Relaxed surfaces of ZrSnCa2N4 (R-3m)

Miller indices refer to the conventional cell with roughly a = 3.3 Å, c = 33.2 Å. A slab's termination, or an adsorbate's site, needn't be the most stable one. Unless it was free, the lattice is the bulk crystal's, which may come from another functional.

A (01-18) slab (10 Ca, 20 N, 5 Sn and 5 Zr atoms), relaxed in r2SCAN+rVV10:
40
Lattice="3.3017 0 0 0 13.4468 0 0 0 24.6525" pbc="T T F"
N 0 3.36 7.545
Ca 1.651 5.213 7.466
Ca 1.651 11.979 7.501
N 0 10.082 7.601
N 0 0.37 7.719
Sn 1.651 1.909 7.745
N 0 7.051 7.749
Zr 1.651 8.638 7.753
N 1.651 8.504 9.839
N 1.651 1.767 9.928
Zr 0 6.899 9.922
Sn 0 0.231 9.982
Ca 0 3.579 9.976
Ca 0 10.393 9.977
N 1.651 12.178 10.046
N 1.651 5.42 10.054
N 0 0.134 12.23
N 0 6.863 12.202
Zr 1.651 5.34 12.326
Ca 1.651 8.713 12.301
Sn 1.651 12.063 12.326
Ca 1.651 1.967 12.352
N 0 10.546 12.422
N 0 3.817 12.451
N 1.651 5.26 14.598
N 1.651 11.949 14.607
Ca 0 0.287 14.676
Zr 0 3.782 14.731
Ca 0 7.101 14.677
N 1.651 8.913 14.725
Sn 0 10.449 14.671
N 1.651 2.176 14.814
Zr 1.651 2.042 16.9
N 0 3.629 16.903
Sn 1.651 8.771 16.908
N 0 10.31 16.933
N 0 0.598 17.052
N 0 7.32 17.108
Ca 1.651 5.467 17.186
Ca 1.651 12.148 17.152

A (0 1 -1 11) slab (20 Ca, 40 N, 10 Sn and 10 Zr atoms), relaxed in r2SCAN+rVV10 with the first 30 atoms held:
80
Lattice="6.6033 0 0 1.6508 15.2511 0 0 0 25.4028" pbc="T T F"
N 1.651 9.318 10.993
N 4.952 9.318 10.993
Zr 3.302 10.846 11.127
Zr 6.603 10.846 11.127
N 1.651 12.374 11.261
N 4.952 12.374 11.261
Ca 3.302 14.185 11.663
Ca 6.603 14.185 11.663
N 3.302 0.713 12.034
N 6.603 0.713 12.034
Sn 1.651 2.238 12.165
Sn 4.952 2.238 12.165
N 3.302 3.763 12.297
N 6.603 3.763 12.297
Ca 1.651 5.541 12.667
Ca 4.952 5.541 12.667
N 3.302 7.352 13.069
N 6.603 7.352 13.069
Zr 1.651 8.881 13.204
Zr 4.952 8.881 13.204
N 3.302 10.409 13.338
N 6.603 10.409 13.338
Ca 1.651 12.22 13.74
Ca 4.952 12.22 13.74
N 3.302 13.998 14.111
N 6.603 13.998 14.111
Sn 3.302 0.272 14.242
Sn 6.603 0.272 14.242
N 1.651 1.797 14.373
N 4.952 1.797 14.373
Ca 4.953 3.405 7.421
N 3.332 4.839 7.899
N 6.574 4.84 7.898
Sn 1.651 6.221 8.136
Sn 4.953 6.349 8.21
N 3.288 7.763 8.209
N 6.617 7.764 8.208
Ca 1.652 9.52 8.421
Ca 4.953 9.545 8.431
N 3.304 11.318 8.971
N 6.606 11.318 8.973
Zr 1.648 12.827 9.196
Zr 4.949 12.833 9.196
N 3.305 14.288 9.289
N 6.606 14.296 9.278
Ca 3.279 0.876 9.552
Ca 6.627 0.874 9.552
N 4.953 2.668 9.769
N 1.651 2.66 9.984
Sn 3.272 4.19 10.052
Sn 6.634 4.19 10.052
N 1.651 5.721 10.262
N 4.953 5.73 10.305
Ca 3.294 7.525 10.624
Ca 6.611 7.525 10.624
Ca 3.313 3.532 14.717
Ca 6.59 3.532 14.717
N 1.649 5.343 15.1
N 4.951 5.404 15.192
Zr 3.332 6.962 15.355
Zr 6.575 6.962 15.357
N 4.952 8.48 15.361
N 1.651 8.472 15.603
Ca 3.327 10.286 15.866
Ca 6.578 10.288 15.866
N 1.651 12.055 16.189
N 4.953 12.068 16.179
Sn 3.302 13.535 16.224
Sn 6.603 13.542 16.225
N 1.651 15.032 16.468
N 4.954 15.035 16.469
Ca 1.652 1.553 16.933
Ca 4.953 1.605 16.95
N 3.328 3.395 17.106
N 6.583 3.392 17.105
Zr 1.648 4.8 17.13
Zr 4.948 4.932 17.231
N 3.223 6.339 17.417
N 6.688 6.34 17.418
Ca 1.653 7.819 17.988
